Relaxed crystal structures

SrAu2Sb2 (P21/m), relaxed in r2SCAN+rVV10:
{"group": "P2_1/m", "cell": {"a": 4.868, "b": 4.617, "c": 11.288, "beta": 91.14}, "sites": [["Sr", "2e", 0.2184, 0.25, 0.2408], ["Au", "2e", 0.2389, 0.25, 0.6419], ["Au", "2e", 0.8226, 0.25, 0.003], ["Sb", "2e", 0.3219, 0.25, 0.8749], ["Sb", "2e", 0.7444, 0.25, 0.5037]]}

CaLa2Sb2 (I4/mmm), relaxed in r2SCAN+rVV10:
{"group": "I4/mmm", "cell": {"a": 4.563, "c": 18.621}, "sites": [["Ca", "2a", 0, 0, 0], ["Sb", "4e", 0, 0, 0.1645], ["La", "4e", 0, 0, 0.3369]]}
